Relaxed structures: amorphous P11Se58Te24S7

A learned potential made each cell by melting and quenching, and DFT then relaxed it at 0 K.

A cell of the glass, with its volume free (P10S7Se56Te23), relaxed in r2SCAN+rVV10:
96
Lattice="14.313 0 0 0 14.313 0 0 0 14.313" pbc="T T T"
Te 2.546 1.642 0.329
Te 0.076 12.571 0.458
Te 9.198 7.344 0.554
Te 7.328 11.326 0.614
S 12.867 1.198 0.73
Se 11.312 4.176 0.8
Se 8.504 1.478 0.921
Se 3.182 8.282 1.15
Se 11.98 12.493 1.595
Se 6.434 7.252 1.718
Se 3.124 4.315 1.839
Se 0.868 8.688 1.77
Se 6.426 1.553 2.013
Se 12.342 9.362 2.821
Se 6.956 9.266 2.864
Te 9.327 6.005 3.053
Se 6.538 3.577 3.207
Se 14.279 3.683 3.303
Te 8.047 12.786 3.399
Se 2.522 1.071 3.453
P 12.595 11.522 3.491
P 2.17 3.175 3.552
Te 3.354 6.32 3.647
Se 4.079 12.541 3.588
Se 11.787 6.229 3.67
Se 3.553 10.253 3.709
Se 9.712 1.886 4.059
Se 1.044 7.12 4.066
Se 0.375 12.091 4.079
Te 13.194 1.6 4.35
P 9.476 10.928 4.337
S 5.413 9.37 4.478
P 7.961 2.817 4.83
S 11.94 8.155 4.757
Se 11.234 12.205 5.196
Se 3.015 4.239 5.34
Se 4.094 13.256 5.832
P 7.777 13.757 5.808
Te 8.372 7.789 5.896
Se 8.307 4.629 6.008
Se 6.654 1.407 6.071
Te 14.149 13.459 6.311
Te 11.763 2.765 6.392
Se 8.747 10.326 6.39
Te 0.424 9.247 6.562
Se 6.11 12.445 6.725
Se 9.48 13.586 7.14
P 11.831 6.694 7.341
Se 13.947 5.737 7.359
Te 5.563 4.135 7.5
S 5.025 7.296 7.459
Se 4.074 9.38 7.53
Se 14.295 11.415 7.962
Se 13.582 3.527 8.061
Se 7.091 7.613 8.105
Se 2.058 8.377 8.252
Se 10.41 5.412 8.576
Se 12.122 8.579 8.63
Se 3.365 3.414 8.738
Se 12.655 0.103 8.787
Te 3.606 0.913 8.844
Se 8.695 2.333 9.358
Se 7.416 0.242 9.572
Se 3.347 11.41 9.786
Te 9.685 11.42 9.826
Te 7.039 4.107 9.91
Te 12.49 12.398 10.164
Te 10.296 8.187 10.451
Se 5.437 0.767 10.669
S 4.714 6.257 10.796
Te 5.681 11.7 10.791
S 0.911 5.294 10.949
Se 11.134 5.767 10.88
Se 6.507 9.296 11.003
Se 14.297 1.843 11.341
Se 2.03 12.726 11.351
Se 12.2 2.731 11.878
P 1.055 3.725 12.043
P 9.729 12.001 12.297
Se 3.114 2.911 12.363
Te 12.089 9.337 12.428
Se 11.279 13.562 12.372
P 4.894 6.639 12.684
Se 7.848 12.972 12.902
Se 8.036 2.027 12.987
Te 8.169 4.589 13.229
Se 6.108 8.542 13.24
Se 2.795 6.863 13.534
Te 2.945 12.078 13.613
Se 9.843 10.184 13.762
S 0.297 4.01 14.033
Se 5.769 4.971 14.043
Te 11.849 6.568 13.956
P 12.785 2.882 14.089
Se 0.14 10.102 14.083
Se 4.34 14.149 14.291

A cell of the glass, with its volume free (P12S7Se58Te24), relaxed in r2SCAN+rVV10:
101
Lattice="14.6526 0 0 0 14.6526 0 0 0 14.6526" pbc="T T T"
Se 12.406 3.305 0.011
Se 7.638 14.619 0.051
Se 10.225 6.265 0.16
Te 5.584 1.456 0.348
Se 14.6 6.376 0.251
Se 9.471 1.372 0.546
Se 6.462 10.227 0.865
P 1.818 5.674 1.195
Te 14.289 11.075 1.34
Te 13.95 0.822 1.43
Se 1.449 3.713 2.284
Se 8.123 5.071 2.444
Se 2.579 12.731 2.391
Se 9.197 8.909 2.499
Se 12.369 9.913 2.496
Se 2.641 7.115 2.559
P 9.717 1.121 2.781
Se 3.796 1.593 2.921
Se 9.398 13.507 3.017
Te 0.155 13.374 3.085
S 12.801 4.963 3.197
Te 9.882 6.808 3.526
S 7.816 1.738 3.621
P 3.833 14.229 3.6
Se 6.093 7.486 3.712
Se 5.729 13.18 3.667
P 14.538 4.39 3.798
Te 13.679 8.11 3.895
Te 4.8 5.282 4.073
P 8.279 3.708 4.244
Te 11.574 13.094 4.286
Te 4.483 9.321 4.362
Se 14.546 2.375 4.868
S 10.036 3.905 5.085
Se 0.979 5.877 5.207
Se 0.526 9.73 5.194
Se 6.59 4.261 5.635
Se 2.888 14.543 5.628
Se 11.156 0.332 5.991
Se 9.179 7.403 6.084
Se 8.857 11.667 6.415
Se 3.194 12.39 6.484
Te 10.453 9.468 6.562
Te 5.799 12.353 6.579
P 0.592 3.112 6.969
Se 14.265 5.169 7.004
Te 4.79 9.445 7.078
S 2.451 2.991 7.386
P 14.475 9.569 7.351
Se 7.766 0.675 7.575
Se 2.915 7.446 7.652
Se 12.951 8.106 7.739
Se 14.205 11.699 7.852
Se 11.435 13.762 7.943
Se 13.595 1.909 7.997
Te 9.87 3.203 8.253
P 9.441 12.58 8.413
Se 11.222 5.345 8.648
P 1.543 8.777 8.676
Se 7.467 6.554 8.897
S 4.786 1.003 9.074
Se 6.088 12.423 9.235
P 6.608 14.638 9.213
Se 10.652 10.852 9.396
Se 2.532 10.607 9.54
Se 13.47 3.024 10.055
S 4.473 5.121 10.177
Se 0.315 7.653 10.221
Te 7.683 9.205 10.194
Te 9.941 6.706 10.435
Te 0.323 11.619 10.403
P 5.9 6.375 10.516
Se 3.662 14.488 10.587
Se 5.221 8.547 10.694
Te 10.421 2.222 10.771
Se 11.447 12.627 11
S 7.396 0.01 11.149
Se 2.062 2.982 11.129
Se 7.963 2.123 11.49
Te 14.573 1.371 11.788
Se 12.306 6.73 11.796
Se 2.009 7.533 11.872
Se 7.575 11.254 11.919
P 3.293 1.452 12.128
Se 4.067 11.316 12.543
Se 12.085 0.357 12.65
Se 5.174 2.559 12.651
Te 7.084 5.994 12.839
Se 11.822 11.173 12.805
Se 1.773 11.392 13.121
Te 14.509 3.888 13.368
Se 10.583 4.411 13.528
Se 11.713 7.915 13.645
Se 2.286 0.392 13.687
Te 8.494 9.912 13.848
Te 1.186 8.913 13.877
Te 4.984 6.76 14.349
Se 3.264 4.725 14.391
Se 13.003 13.681 14.39
Se 10.32 11.76 14.509
Te 5.233 12.236 14.614

A cell of the glass, with its volume free (P10S7Se57Te24), relaxed in r2SCAN+rVV10:
98
Lattice="14.55 0 0 0 14.55 0 0 0 14.55" pbc="T T T"
Se 12.948 2 0.342
P 10.768 9.555 0.279
Te 8.375 6.083 0.497
Se 0.105 5.063 0.71
S 11.633 7.852 0.678
Se 2.519 8.395 0.674
Se 7.266 10.08 0.713
Se 9.968 4.243 0.85
Se 5.774 8.258 0.863
Te 14.162 14.388 1.055
Se 2.9 2.5 1.612
Te 4.933 13.222 1.697
Te 7.527 14.295 1.816
Se 10.126 10.912 1.994
S 10.341 0.77 2.1
P 5.047 2.598 2.288
Te 12.627 11.168 2.637
Te 1.355 4.296 2.841
S 5.406 4.606 2.934
Se 5.347 11.144 3.144
Se 0.808 0.419 3.234
S 0.828 11.071 3.33
Se 10.153 7.784 3.517
P 10.236 1.886 3.741
S 8.964 3.412 3.887
Te 13.793 6.494 3.973
Te 11.35 5.128 4.252
S 5.2 1.867 4.352
Se 12.249 2.569 4.379
Se 8.141 8.362 4.668
P 14.022 14.031 4.819
P 5.396 3.887 4.937
Te 11.953 9.461 4.907
Se 9.491 0.058 5.017
P 0.585 12.08 5.024
Se 10.062 11.14 5.244
Te 6.372 12.289 5.226
P 2.728 6.364 5.325
Se 7.224 6.333 5.427
Se 3.164 4.132 5.613
Se 2.684 12.641 5.808
Se 0.623 6.397 6.215
Te 3.131 10.135 6.38
Se 13.956 10.941 6.502
Se 0.686 0.362 6.616
Se 0.345 2.687 6.701
Se 5.849 10.337 6.732
P 9.272 0.53 7.202
Se 3.813 7.21 7.209
Te 9.036 9.766 7.284
Se 7.899 2.241 7.461
Se 8.163 5.803 7.548
Se 12.097 6.422 7.94
S 11.106 0.72 7.977
Te 11.367 3.931 7.976
Se 8.076 13.402 8.164
Se 9.88 11.871 8.634
Se 3.657 3.093 8.716
Se 13.637 3.06 8.651
Te 2.277 10.64 9.029
Se 2.529 6.757 9.166
Se 13.622 12.793 9.25
Se 2.959 14.075 9.231
Se 0.916 8.55 9.315
Te 6.714 6.526 9.494
Te 12.58 10.452 9.698
Se 5.046 13.181 9.849
Se 5.492 4.004 9.942
Se 8.475 8.603 9.933
Se 13.269 6.399 9.974
Te 8.135 2.506 10.146
Se 2.738 1.614 10.315
Se 4.908 9.74 10.607
Te 10.522 1.063 10.659
Se 7.189 10.312 10.974
Se 13.796 13.747 11.361
Te 10.702 11.297 11.47
Te 2.282 4.525 11.604
Se 11.974 7.444 11.629
Se 10.248 5.849 11.857
Se 4.329 7.926 12.067
Te 1.621 12.886 12.069
Se 14.331 4.066 12.175
Te 7.808 14.497 12.341
Te 4.919 12.513 12.355
Se 9.287 2.015 12.894
Se 5.36 0.399 13.121
Se 6.964 5.139 13.127
Se 11.164 4.192 13.199
Se 8.846 9.503 13.571
Se 12.137 10.956 13.666
Se 3.317 5.388 13.819
Se 5.15 3.924 14.034
P 4.25 9.192 13.984
Te 0.476 9.355 13.997
P 0.287 3.074 14.178
Se 1.181 11.786 14.351
Se 8.577 13.065 14.424

A cell of the glass, with its volume free (P12S7Se59Te24), relaxed in r2SCAN+rVV10:
102
Lattice="14.6415 0 0 0 14.6415 0 0 0 14.6415" pbc="T T T"
S 12.146 11.618 0.083
Se 6.548 9.648 0.306
Se 3.776 13.848 0.491
Te 9.593 3.723 0.701
Te 2.339 9.193 0.792
Se 8.418 7.982 0.859
S 5.87 4.059 1.24
Te 14.614 12.196 1.646
Se 13.569 5.294 1.697
Se 2.858 5.858 1.68
Se 2.863 2.18 1.757
Se 12.532 1.819 1.924
Se 0.207 9.672 2.054
Te 10.962 14.493 2.057
P 3.97 3.938 2.173
Te 10.389 6.074 2.175
P 7.538 7.92 2.944
Te 10.182 10.637 2.87
Te 2.477 13.033 2.902
Te 0.182 0.927 3.009
S 5.604 7.714 3.057
Se 4.58 11.48 3.221
Se 5.582 0.988 3.498
S 8.741 2.3 3.607
P 13.749 5.826 3.752
S 8.518 6.285 3.769
Se 8.037 9.881 4.018
Se 4.604 4.345 4.344
Se 1.108 6.563 4.426
Se 12.371 7.503 4.402
Te 13.647 13.493 4.432
P 7.499 1.212 4.641
Se 11.51 3.243 4.708
Se 11.87 10.678 4.754
Se 7.878 13.678 4.939
Se 13.672 4.07 5.2
P 3.87 11 5.331
Se 3.767 8.719 5.385
Se 1.806 11.876 5.35
Te 3.991 0.327 5.457
Te 14.58 8.745 5.562
Te 3.024 2.936 5.684
Se 10.105 14.036 5.968
Te 10.032 4.369 6.499
Se 7.215 2.21 6.662
Te 12.907 0.289 6.813
Se 5.129 11.642 6.935
Te 10.275 11.673 6.899
Se 8.234 7.527 7.101
Se 2.159 8.72 7.084
Te 6.12 0.128 7.815
Se 2.002 0.48 7.775
Se 1.935 5.223 7.871
Se 10.181 8.548 7.888
Te 12.088 6.665 8.111
Se 10.327 2.492 8.211
S 5.619 6.077 8.153
Te 13.684 8.874 8.312
Se 13.261 13.095 8.569
P 14.589 5.205 8.908
Se 14.044 3.024 9.073
P 7.23 7.159 9.124
Se 8.606 12.015 9.13
Se 3.403 3.806 9.173
Te 3.51 13.993 9.37
Se 8.616 5.329 9.613
Se 11.785 3.339 9.816
P 5.031 5.15 9.962
Se 2.205 10.383 10.044
Te 9.283 14.241 10.045
Se 7.016 0.712 10.221
Se 14.626 14.126 10.199
Se 0.703 5.927 10.94
Se 4.146 6.984 10.995
Te 11.759 7.395 11.369
Se 5.633 10.317 11.514
Se 13.71 10.789 11.456
Se 3.794 0.917 11.554
Se 10.513 10.962 11.567
Se 8.166 4.489 11.742
Te 1.994 2.682 11.807
P 1.302 10.524 11.94
Se 13.324 5.488 12.047
Se 13.128 14.167 12.054
S 8.027 7.945 12.227
Se 5.359 12.523 12.265
Se 13.13 1.774 12.643
P 7.349 9.647 12.857
Se 10.21 4.807 13.14
Se 1.505 8.582 13.128
P 12.153 10.421 13.149
Se 8.823 11.363 13.137
Se 1.759 12.377 13.11
Te 4.984 6.422 13.303
Se 8.97 1.251 13.587
Se 0.516 2.02 13.818
Se 11.932 8.332 13.831
Te 5.601 2.689 13.873
P 3.876 11.935 13.94
Se 2.748 5.31 14.056
Se 10.398 14.135 14.226
Se 6.799 0.57 14.441

A cell of the glass, with its volume free (P10S7Se57Te24), relaxed in r2SCAN+rVV10:
98
Lattice="14.6042 0 0 0 14.6042 0 0 0 14.6042" pbc="T T T"
Se 2.486 0.196 0.426
Se 2.022 4.946 0.444
Se 11.333 3.434 0.526
Te 14.555 0.399 0.74
Se 13.1 4.9 0.749
Te 10.916 9.585 1.007
Se 7.409 5.261 1.063
S 11.28 -0.001 1.477
Se 3.283 3.31 1.554
Se 13.323 8.359 1.665
Te 6.5 7.52 1.84
S 0.746 11.122 1.768
Se 7.047 13.029 1.889
P 2.296 9.784 2.3
S 12.206 11.622 2.317
Se 4.086 6.928 2.426
Se 5.142 14.166 2.638
P 13.655 10.313 2.698
Se 1.029 8.021 3.021
Se 10.019 8.503 3.204
Se 6.375 2.913 3.331
Se 0.388 14.2 3.251
Se 6.494 10.393 3.832
Te 8.967 10.696 3.919
Se 9.288 5.075 3.993
Se 12.413 3.276 4.078
Se 3.302 10.763 4.093
P 5.987 0.862 4.33
Te 14.343 4.977 4.338
Se 9.546 1.504 4.37
Se 3.877 5.519 4.385
Se 12.995 14.406 4.427
P 8.291 3.164 4.573
Se 7.54 6.6 4.754
Se 13.945 9.876 4.898
S 4.017 1.239 5.02
P 13.339 1.792 5.508
Te 1.909 12.265 5.725
Te 2.807 7.321 5.893
Te 5.76 8.715 6.008
Te 12.139 11.437 6.024
Te 13.16 6.584 6.212
Se 1.378 2.599 6.539
Te 4.051 13.808 6.553
Se 7.543 3.592 6.777
P 7.799 5.877 6.923
Se 8.012 12.167 6.891
Te 3.665 3.712 7.05
Se 11.965 1.37 7.296
Te 8.274 9.712 7.54
Te 10.898 3.667 7.631
Te 11.173 9.671 7.82
S 9.436 6.379 7.897
Se 5.95 6.682 7.862
Se 2.644 5.869 8.027
Se 6.584 0.511 8.062
Se 0.986 0.931 8.139
Se 12.993 5.03 8.219
Se 5.058 11.793 8.602
P 6.998 13.101 8.713
Se 13.666 12.634 9.348
Te 11.1 12.582 9.759
Se 0.051 2.234 9.858
Te 6.822 4.488 10.01
Se 2.351 10.832 9.963
Te 3.978 1.429 10.446
Te 8.283 2.178 10.624
Se 3.906 12.535 10.638
Se 7.976 12.814 10.567
Se 11.035 0.382 10.71
Se 11.662 7.31 10.788
Se 5.786 8.657 10.838
Te 4.269 4.134 11.019
Te 0.077 11.06 11.136
Se 0.725 7.012 11.182
Se 10.276 3.645 11.284
Se 7.806 7.588 11.278
Se 9.184 9.593 11.35
Te 1.623 1.506 11.778
Se 13.328 6.038 11.883
P 10.925 8.689 12.415
Se 11.847 0.328 12.894
Se 4.961 9.515 12.857
Se 12.183 10.383 12.971
Te 1.239 8.406 13.302
S 5.638 13.995 13.365
Se 9.859 4.348 13.507
Se 14.515 12.928 13.453
Te 2.451 12.568 13.645
Se 3.65 7.764 13.729
Se 5.974 4.658 13.85
Se 0.211 3.98 13.905
Se 9.089 12.664 13.854
S 10.39 7.585 14.048
Se 8.409 1.321 14.402
P 7.246 13.942 14.441
P 10.242 14.558 14.435
Se 4.932 2.697 14.548

A cell of the glass, with its volume free (P12S7Se59Te24), relaxed in r2SCAN+rVV10:
102
Lattice="14.6634 0 0 0 14.6634 0 0 0 14.6634" pbc="T T T"
Te 13.596 0.447 0.184
S 12.967 11.697 0.233
Te 8.416 4.227 0.257
P 4.897 14.327 0.251
P 9.498 12.051 0.382
Se 6.39 12.84 0.626
Se 2.848 13.778 0.591
Te 0.714 8.2 1.396
P 5 3.352 1.48
Te 7.822 8.359 1.538
Se 5.886 1.267 1.613
P 11.345 11.675 1.597
Se 0.147 2.102 1.651
Se 4.164 10.085 1.744
Te 9.704 0.179 1.938
Te 11.062 3.623 2.081
Te 2.207 5.528 2.08
Se 11.045 6.187 2.314
Se 6.561 4.531 2.433
S 3.259 3.237 2.569
Se 5.511 8.177 2.572
Se 1.389 11.786 2.607
Se 11.891 13.625 2.701
Se 11.012 9.963 2.77
P 2.268 9.683 2.897
Se 13.201 2.778 3.282
Se 13.929 7.444 3.707
Se 14.144 11.21 3.851
Se 7.771 12.333 4.032
Te 2.37 0.194 4.082
Se 3.075 6.553 4.215
Se 10.529 6.534 4.595
S 5.73 12.125 4.901
Se 7.863 9.003 5.022
Se 9.996 0.484 5.126
Se 8.232 6.664 5.111
Se 6.087 1.052 5.267
Te 1.673 2.47 5.402
S 11.667 3.491 5.632
Te 0.934 7.383 5.566
Te 9.502 12.656 5.868
Se 13.842 5.461 5.977
Se 0.358 11.613 6.063
Se 3.129 13.475 6.132
P 5.365 13.787 6.108
Se 11.407 9.116 6.416
Se 8.419 3.777 6.489
S 3.611 9.32 6.493
Se 14.391 1.245 6.617
Te 8.246 1.144 6.917
Se 9.052 9.713 6.907
P 12.67 2.643 7.107
Se 13.136 12.381 7.176
S 5.307 4.883 7.398
Se 12.343 10.34 8.139
Se 6.247 13.646 8.108
Se 13.626 4.476 8.22
P 7.084 4.092 8.281
Se 2.438 6.418 8.345
P 3.44 8.506 8.26
Se 11.535 1.341 8.367
Te 6.012 10.689 8.443
Te 10.71 5.193 8.878
Se 2.361 3.404 9.039
Te 3.486 1.076 9.117
S 6.624 2.314 9.062
P 4.023 4.917 9.097
Se 5.392 8.224 9.255
Te 1.661 11.87 9.281
Se 1.681 9.326 9.471
Se 8.084 5.608 9.56
Se 1.107 0.312 9.683
Se 11.45 7.44 9.785
Se 10.694 13.125 9.755
Se 7.797 10.74 10.239
Se 5.026 5.187 10.9
Te 8.627 14.122 10.869
Se 9.101 1.969 11.123
Se 3.333 12.532 11.121
Se 12.517 1.955 11.26
Te 12.697 13.347 11.353
Se 13.3 10.837 11.695
Te 1.22 7.138 11.931
Se 10.86 7.534 12.078
Te 1.55 14.195 12.164
Te 6.734 11.728 12.408
Se 4.136 8.501 12.549
P 10.713 2.136 12.725
Se 5.188 0.563 12.846
Se 14.33 1.916 12.849
Se 10.303 4.354 12.837
Te 3.269 2.204 13.068
Se 10.018 10.567 13.418
Se 13.116 4.869 13.474
Se 0.92 5.233 13.523
Te 1.893 9.359 13.537
Se 5.992 9.522 13.5
P 12.298 10.147 13.604
Se 12.58 7.185 13.685
Te 7.667 6.751 13.973
Se 4.682 4.152 14.075
Se 9.982 14.094 14.181
